Relaxed structures from a DFT study of Cr on W's site at the top of the slip by 1/2[1-11] on (110) in W (Im-3m)

They can include metastable forms and reference structures, such as a clean host or a free molecule. Learned potentials proposed many of the starting structures, and made any amorphous part.

A guest at one site (CrW119, net moment 1.2 μB), relaxed in r2SCAN with the slip held:
120
Lattice="7.3183 -5.1748 0 1.8296 10.3497 0 0.4574 -1.2937 22.5901" pbc="T T T"
W 5.489 -3.881 1.031
W 1.829 -1.294 1.031
W 4.575 -1.294 1.031
W 7.319 -1.294 1.031
W 0.915 1.294 1.031
W 3.659 1.294 1.031
W 6.403 1.294 1.031
W 2.745 3.881 1.031
W 5.489 3.881 1.033
W 8.233 3.881 1.031
W 1.83 6.469 1.032
W 4.574 6.469 1.032
W 7.318 -5.175 3.276
W 3.659 -2.588 3.276
W 6.403 -2.587 3.275
W 2.745 0 3.275
W 5.489 0 3.276
W 8.233 0 3.276
W 1.83 2.588 3.276
W 4.574 2.588 3.276
W 7.319 2.587 3.277
W 3.658 5.175 3.278
W 6.404 5.175 3.276
W 2.744 7.762 3.276
W 5.487 -3.88 5.518
W 1.829 -1.295 5.516
W 4.574 -1.294 5.518
W 7.319 -1.293 5.517
W 0.915 1.294 5.516
W 3.661 1.293 5.518
W 6.405 1.294 5.518
W 2.744 3.88 5.519
W 5.489 3.881 5.519
W 8.233 3.882 5.518
W 1.83 6.469 5.521
W 4.573 6.468 5.517
W 7.321 -5.17 7.757
W 3.656 -2.584 7.754
W 6.411 -2.592 7.75
W 2.737 0.004 7.751
W 5.493 -0.003 7.754
W 8.235 -0.006 7.756
W 1.826 2.583 7.757
W 4.573 2.586 7.753
W 7.317 2.588 7.755
W 3.66 5.174 7.755
W 6.404 5.176 7.754
W 2.742 7.768 7.756
Cr 0.914 1.294 9.894
W 5.508 -3.877 9.98
W 1.82 -1.255 10.002
W 4.574 -1.293 9.988
W 7.328 -1.333 10.002
W 3.638 1.289 9.981
W 6.411 1.281 9.988
W 2.731 3.852 9.996
W 5.489 3.88 9.997
W 8.247 3.91 9.996
W 1.83 6.469 9.988
W 4.567 6.482 9.989
W 6.875 -3.872 12.352
W 3.2 -1.293 12.42
W 5.949 -1.295 12.422
W 2.271 1.284 12.353
W 5.027 1.298 12.413
W 7.77 1.296 12.423
W 1.373 3.899 12.436
W 4.114 3.882 12.425
W 6.864 3.881 12.426
W 3.207 6.467 12.423
W 5.951 6.464 12.414
W 2.285 9.038 12.436
W 7.778 -2.594 14.645
W 1.37 0.006 14.644
W 5.038 -2.592 14.65
W 4.11 0.005 14.651
W 6.857 0.002 14.664
W 3.198 2.586 14.653
W 5.944 2.587 14.661
W 8.691 2.586 14.665
W 2.287 5.176 14.665
W 5.033 5.175 14.66
W 7.779 5.176 14.653
W 4.12 7.761 14.664
W 6.862 -3.881 16.889
W 3.202 -1.293 16.89
W 5.946 -1.294 16.89
W 2.286 1.293 16.89
W 5.029 1.294 16.894
W 7.775 1.294 16.896
W 1.371 3.88 16.893
W 4.116 3.88 16.893
W 6.861 3.882 16.893
W 3.203 6.469 16.897
W 5.948 6.468 16.895
W 2.288 9.057 16.894
W 5.032 -2.587 19.134
W 7.775 -2.589 19.134
W 1.373 0.001 19.133
W 4.116 0 19.134
W 6.861 -0.001 19.135
W 3.201 2.588 19.134
W 5.946 2.587 19.135
W 8.69 2.588 19.135
W 2.287 5.174 19.135
W 5.032 5.175 19.135
W 7.776 5.175 19.135
W 4.117 7.763 19.135
W 6.861 -3.881 21.379
W 3.202 -1.293 21.38
W 5.946 -1.294 21.38
W 2.287 1.294 21.38
W 5.031 1.294 21.379
W 7.775 1.293 21.38
W 1.372 3.881 21.38
W 4.116 3.881 21.38
W 6.861 3.881 21.38
W 3.202 6.469 21.379
W 5.946 6.468 21.379
W 2.287 9.056 21.38

A guest at one site (CrW119), relaxed in r2SCAN with the slip held:
120
Lattice="7.3183 -5.1748 0 1.8296 10.3497 0 0.4574 -1.2937 22.5901" pbc="T T T"
W 5.489 -3.881 1.034
W 1.83 -1.294 1.034
W 4.574 -1.293 1.033
W 7.318 -1.294 1.033
W 0.914 1.293 1.034
W 3.659 1.294 1.034
W 6.404 1.294 1.034
W 2.744 3.881 1.034
W 5.489 3.881 1.034
W 8.233 3.881 1.034
W 1.83 6.469 1.033
W 4.574 6.468 1.033
W 7.318 -5.175 3.282
W 3.659 -2.587 3.28
W 6.404 -2.588 3.279
W 2.743 0.001 3.279
W 5.489 0.001 3.277
W 8.233 0 3.279
W 1.828 2.586 3.28
W 4.574 2.588 3.279
W 7.32 2.589 3.28
W 3.659 5.174 3.277
W 6.405 5.174 3.279
W 2.744 7.763 3.279
W 5.496 -3.886 5.523
W 1.822 -1.289 5.523
W 4.574 -1.294 5.518
W 7.318 -1.298 5.518
W 0.906 1.281 5.537
W 3.655 1.292 5.518
W 6.404 1.295 5.517
W 2.743 3.88 5.517
W 5.493 3.883 5.518
W 8.242 3.894 5.537
W 1.829 6.473 5.518
W 4.574 6.468 5.518
Cr 7.318 -5.175 7.734
W 3.659 -2.587 7.743
W 6.412 -2.611 7.743
W 2.718 -0.001 7.745
W 5.489 -0.002 7.746
W 8.233 0 7.748
W 1.822 2.577 7.745
W 4.574 2.587 7.747
W 7.325 2.598 7.745
W 3.659 5.177 7.746
W 6.43 5.176 7.746
W 2.736 7.786 7.743
W 5.496 -3.887 9.966
W 1.823 -1.287 9.966
W 4.571 -1.292 9.98
W 7.319 -1.303 9.983
W 0.898 1.274 9.952
W 3.652 1.293 9.981
W 6.408 1.294 9.985
W 2.74 3.88 9.985
W 5.496 3.881 9.981
W 8.249 3.9 9.953
W 1.829 6.478 9.983
W 4.577 6.467 9.98
W 6.865 -3.875 12.404
W 3.2 -1.294 12.411
W 5.947 -1.291 12.419
W 2.284 1.292 12.408
W 5.03 1.295 12.418
W 7.775 1.292 12.42
W 1.373 3.882 12.42
W 4.118 3.88 12.418
W 6.864 3.883 12.408
W 3.201 6.466 12.419
W 5.947 6.469 12.41
W 2.282 9.05 12.404
W 5.031 -2.588 14.657
W 7.776 -2.588 14.658
W 1.371 0 14.654
W 4.115 0.001 14.658
W 6.86 0 14.662
W 3.201 2.587 14.659
W 5.947 2.588 14.659
W 8.69 2.588 14.659
W 2.288 5.175 14.661
W 5.033 5.174 14.659
W 7.776 5.175 14.654
W 4.116 7.762 14.656
W 6.861 -3.881 16.894
W 3.201 -1.294 16.894
W 5.946 -1.294 16.895
W 2.286 1.293 16.894
W 5.031 1.294 16.895
W 7.776 1.294 16.896
W 1.372 3.881 16.896
W 4.117 3.881 16.895
W 6.861 3.882 16.895
W 3.202 6.469 16.895
W 5.946 6.468 16.894
W 2.287 9.056 16.893
W 5.031 -2.588 19.137
W 7.775 -2.588 19.136
W 1.372 0 19.136
W 4.116 0 19.137
W 6.861 0 19.137
W 3.202 2.587 19.137
W 5.946 2.587 19.137
W 8.691 2.588 19.137
W 2.287 5.175 19.137
W 5.032 5.175 19.137
W 7.776 5.175 19.136
W 4.117 7.762 19.136
W 6.861 -3.881 21.383
W 3.202 -1.294 21.382
W 5.946 -1.294 21.382
W 2.287 1.294 21.382
W 5.031 1.294 21.383
W 7.776 1.294 21.382
W 1.372 3.881 21.383
W 4.117 3.881 21.382
W 6.861 3.881 21.382
W 3.202 6.469 21.383
W 5.946 6.468 21.382
W 2.287 9.056 21.382

A guest at one site (CrW119), relaxed in r2SCAN with the slip held:
120
Lattice="7.3183 -5.1748 0 1.8296 10.3497 0 0.4574 -1.2937 22.5901" pbc="T T T"
W 5.49 -3.882 1.036
W 1.829 -1.292 1.036
W 4.574 -1.294 1.037
W 7.319 -1.295 1.036
W 0.915 1.294 1.04
W 3.658 1.294 1.036
W 6.403 1.294 1.034
W 2.743 3.879 1.037
W 5.489 3.881 1.035
W 8.235 3.883 1.037
W 1.83 6.468 1.035
W 4.574 6.468 1.034
W 7.328 -5.162 3.297
W 3.659 -2.587 3.278
W 6.411 -2.593 3.284
W 2.737 0.005 3.284
W 5.489 -0.001 3.278
W 8.233 -0.005 3.278
W 1.82 2.574 3.297
W 4.569 2.586 3.278
W 7.319 2.589 3.276
W 3.658 5.173 3.276
W 6.408 5.177 3.278
W 2.744 7.767 3.278
W 5.515 -3.88 5.511
W 1.821 -1.269 5.51
W 4.574 -1.294 5.51
W 7.327 -1.319 5.51
Cr 0.915 1.294 5.509
W 3.632 1.293 5.51
W 6.403 1.292 5.51
W 2.737 3.871 5.509
W 5.489 3.881 5.511
W 8.24 3.891 5.509
W 1.83 6.468 5.511
W 4.575 6.47 5.51
W 7.329 -5.161 7.716
W 3.661 -2.588 7.737
W 6.411 -2.593 7.73
W 2.737 0.005 7.73
W 5.487 0 7.737
W 8.233 -0.005 7.737
W 1.819 2.574 7.716
W 4.569 2.586 7.737
W 7.32 2.589 7.74
W 3.658 5.173 7.74
W 6.409 5.176 7.737
W 2.744 7.767 7.737
W 5.492 -3.884 9.977
W 1.83 -1.292 9.977
W 4.574 -1.294 9.976
W 7.318 -1.295 9.977
W 0.915 1.294 9.972
W 3.656 1.297 9.978
W 6.403 1.294 9.98
W 2.743 3.878 9.978
W 5.489 3.881 9.979
W 8.235 3.884 9.978
W 1.83 6.468 9.98
W 4.574 6.468 9.981
W 6.861 -3.881 12.415
W 3.201 -1.294 12.416
W 5.947 -1.293 12.416
W 2.287 1.293 12.415
W 5.031 1.293 12.417
W 7.776 1.293 12.418
W 1.373 3.881 12.418
W 4.116 3.881 12.417
W 6.861 3.881 12.417
W 3.201 6.469 12.418
W 5.946 6.469 12.417
W 2.286 9.056 12.418
W 5.031 -2.587 14.661
W 7.776 -2.588 14.661
W 1.372 0 14.66
W 4.116 0 14.661
W 6.861 0 14.661
W 3.202 2.587 14.661
W 5.946 2.588 14.661
W 8.69 2.588 14.662
W 2.287 5.175 14.662
W 5.031 5.175 14.661
W 7.776 5.175 14.661
W 4.117 7.762 14.662
W 6.861 -3.881 16.897
W 3.202 -1.294 16.897
W 5.946 -1.294 16.898
W 2.287 1.294 16.898
W 5.031 1.294 16.898
W 7.776 1.294 16.898
W 1.372 3.881 16.898
W 4.117 3.881 16.898
W 6.861 3.881 16.898
W 3.202 6.468 16.898
W 5.946 6.469 16.898
W 2.287 9.056 16.898
W 5.031 -2.587 19.139
W 7.776 -2.587 19.14
W 1.372 0 19.139
W 4.116 0 19.14
W 6.861 0 19.14
W 3.202 2.587 19.139
W 5.946 2.587 19.14
W 8.691 2.587 19.139
W 2.287 5.175 19.14
W 5.031 5.175 19.14
W 7.776 5.175 19.14
W 4.117 7.762 19.14
W 6.861 -3.881 21.385
W 3.202 -1.294 21.385
W 5.946 -1.294 21.385
W 2.287 1.293 21.385
W 5.031 1.294 21.385
W 7.776 1.294 21.385
W 1.372 3.881 21.384
W 4.116 3.881 21.385
W 6.861 3.881 21.384
W 3.202 6.469 21.384
W 5.946 6.468 21.385
W 2.287 9.056 21.385

A guest at one site (CrW119), relaxed in r2SCAN with the slip held:
120
Lattice="7.3183 -5.1748 0 1.8296 10.3497 0 0.4574 -1.2937 22.5901" pbc="T T T"
W 5.496 -3.886 1.042
W 1.822 -1.288 1.042
W 4.574 -1.294 1.035
W 7.318 -1.299 1.036
W 3.654 1.292 1.036
W 6.404 1.295 1.034
W 2.743 3.88 1.034
W 5.494 3.883 1.036
W 1.83 6.474 1.035
W 4.574 6.469 1.035
W 0.906 1.28 1.055
W 8.242 3.894 1.055
Cr 7.318 -5.175 3.271
W 3.659 -2.587 3.271
W 6.412 -2.613 3.271
W 2.718 -0.001 3.271
W 5.487 -0.002 3.271
W 8.233 0 3.271
W 1.822 2.577 3.271
W 4.574 2.587 3.271
W 7.325 2.598 3.271
W 3.66 5.176 3.271
W 6.43 5.176 3.271
W 2.736 7.788 3.271
W 5.496 -3.886 5.497
W 1.823 -1.289 5.497
W 4.573 -1.294 5.503
W 7.318 -1.299 5.503
W 0.905 1.28 5.483
W 3.654 1.292 5.503
W 6.405 1.295 5.505
W 2.743 3.88 5.505
W 5.494 3.883 5.503
W 8.243 3.894 5.483
W 1.83 6.474 5.503
W 4.575 6.469 5.503
W 7.318 -5.175 7.731
W 3.659 -2.588 7.735
W 6.404 -2.589 7.736
W 2.743 0 7.736
W 5.489 0 7.738
W 8.233 0 7.737
W 1.828 2.585 7.734
W 4.574 2.587 7.737
W 7.32 2.59 7.734
W 3.659 5.175 7.738
W 6.405 5.174 7.736
W 2.744 7.764 7.736
W 5.489 -3.881 9.98
W 1.83 -1.294 9.98
W 4.574 -1.293 9.981
W 7.319 -1.294 9.981
W 0.914 1.293 9.98
W 3.659 1.293 9.981
W 6.404 1.295 9.979
W 2.744 3.88 9.979
W 5.489 3.882 9.981
W 8.234 3.882 9.98
W 1.829 6.469 9.981
W 4.574 6.468 9.98
W 6.861 -3.881 12.42
W 3.202 -1.293 12.42
W 5.946 -1.294 12.419
W 2.287 1.294 12.419
W 5.031 1.294 12.419
W 7.776 1.293 12.419
W 1.372 3.881 12.419
W 4.117 3.881 12.419
W 6.861 3.881 12.42
W 3.202 6.469 12.42
W 5.946 6.468 12.42
W 2.287 9.056 12.419
W 5.031 -2.588 14.664
W 7.776 -2.587 14.664
W 1.372 0 14.664
W 4.117 0 14.664
W 6.861 0 14.664
W 3.202 2.588 14.664
W 5.946 2.587 14.664
W 8.691 2.587 14.664
W 2.287 5.175 14.663
W 5.031 5.175 14.664
W 7.776 5.175 14.663
W 4.117 7.762 14.664
W 6.861 -3.881 16.901
W 3.202 -1.294 16.9
W 5.946 -1.294 16.9
W 2.287 1.294 16.9
W 5.031 1.294 16.901
W 7.776 1.293 16.9
W 1.372 3.881 16.901
W 4.117 3.881 16.9
W 6.861 3.881 16.9
W 3.202 6.469 16.901
W 5.946 6.468 16.9
W 2.287 9.056 16.9
W 5.032 -2.587 19.142
W 7.776 -2.587 19.142
W 1.372 0 19.142
W 4.116 0 19.142
W 6.861 0.001 19.143
W 3.201 2.587 19.143
W 5.946 2.587 19.142
W 8.691 2.588 19.143
W 2.287 5.175 19.142
W 5.031 5.175 19.142
W 7.776 5.175 19.142
W 4.116 7.762 19.142
W 6.862 -3.883 21.388
W 3.2 -1.293 21.388
W 5.946 -1.294 21.386
W 2.286 1.292 21.389
W 5.031 1.294 21.387
W 7.777 1.296 21.389
W 1.372 3.881 21.387
W 4.117 3.881 21.386
W 6.862 3.881 21.388
W 3.201 6.47 21.388
W 5.946 6.468 21.389
W 2.287 9.056 21.392

A guest at one site (CrW119), relaxed in r2SCAN with the slip held:
120
Lattice="7.3183 -5.1748 0 1.8296 10.3497 0 0.4574 -1.2937 22.5901" pbc="T T T"
W 5.515 -3.88 1.028
W 1.821 -1.268 1.028
W 4.574 -1.294 1.028
W 7.327 -1.319 1.028
Cr 0.915 1.294 1.028
W 3.632 1.293 1.028
W 6.402 1.292 1.028
W 2.737 3.871 1.028
W 5.489 3.881 1.028
W 8.24 3.892 1.028
W 1.83 6.468 1.028
W 4.575 6.47 1.028
W 7.328 -5.162 3.245
W 1.82 2.574 3.245
W 3.66 -2.587 3.264
W 6.411 -2.593 3.258
W 2.737 0.005 3.258
W 5.488 -0.001 3.264
W 8.233 -0.005 3.264
W 4.569 2.586 3.264
W 7.319 2.589 3.266
W 3.658 5.173 3.266
W 6.408 5.177 3.264
W 2.744 7.768 3.264
W 5.49 -3.881 5.502
W 1.829 -1.292 5.502
W 4.574 -1.294 5.501
W 7.319 -1.295 5.502
W 0.915 1.294 5.498
W 3.658 1.294 5.502
W 6.403 1.294 5.504
W 2.743 3.879 5.501
W 5.489 3.881 5.503
W 8.234 3.883 5.501
W 1.83 6.469 5.503
W 4.574 6.468 5.504
W 7.319 -5.174 7.738
W 3.659 -2.587 7.739
W 6.403 -2.587 7.738
W 2.744 0 7.738
W 5.489 0 7.739
W 8.233 0 7.739
W 1.829 2.587 7.738
W 4.574 2.587 7.739
W 7.319 2.588 7.738
W 3.659 5.174 7.738
W 6.404 5.175 7.739
W 2.744 7.763 7.739
W 5.489 -3.881 9.983
W 1.829 -1.294 9.983
W 4.574 -1.294 9.983
W 7.318 -1.294 9.983
W 0.915 1.294 9.983
W 3.659 1.294 9.983
W 6.404 1.294 9.983
W 2.745 3.881 9.983
W 5.489 3.881 9.982
W 8.233 3.881 9.983
W 1.829 6.468 9.981
W 4.573 6.469 9.983
W 6.861 -3.881 12.422
W 3.202 -1.294 12.422
W 5.946 -1.294 12.422
W 2.287 1.294 12.422
W 5.031 1.294 12.422
W 7.776 1.294 12.422
W 1.372 3.881 12.421
W 4.116 3.881 12.422
W 6.861 3.881 12.421
W 3.202 6.468 12.421
W 5.946 6.468 12.422
W 2.287 9.056 12.422
W 5.031 -2.587 14.666
W 7.776 -2.588 14.667
W 1.372 0 14.667
W 4.116 0 14.667
W 6.861 0 14.667
W 3.202 2.587 14.666
W 5.946 2.587 14.667
W 8.691 2.587 14.666
W 2.287 5.175 14.667
W 5.031 5.175 14.667
W 7.776 5.175 14.667
W 4.117 7.762 14.667
W 6.861 -3.881 16.903
W 3.202 -1.294 16.903
W 5.946 -1.294 16.903
W 2.287 1.293 16.903
W 5.031 1.294 16.903
W 7.776 1.294 16.904
W 1.372 3.881 16.903
W 4.116 3.881 16.904
W 6.861 3.881 16.903
W 3.202 6.469 16.903
W 5.946 6.469 16.903
W 2.287 9.056 16.903
W 5.031 -2.587 19.146
W 7.777 -2.589 19.145
W 1.372 0 19.149
W 4.115 0 19.145
W 6.861 0 19.143
W 3.2 2.585 19.146
W 5.946 2.587 19.144
W 8.692 2.589 19.146
W 2.287 5.175 19.144
W 5.031 5.175 19.143
W 7.777 5.174 19.145
W 4.116 7.764 19.145
W 6.868 -3.887 21.393
W 3.194 -1.288 21.393
W 5.946 -1.294 21.387
W 2.278 1.28 21.406
W 5.027 1.292 21.387
W 7.777 1.295 21.385
W 1.372 3.876 21.387
W 4.116 3.88 21.385
W 6.866 3.883 21.387
W 3.202 6.474 21.387
W 5.947 6.469 21.387
W 2.296 9.069 21.406
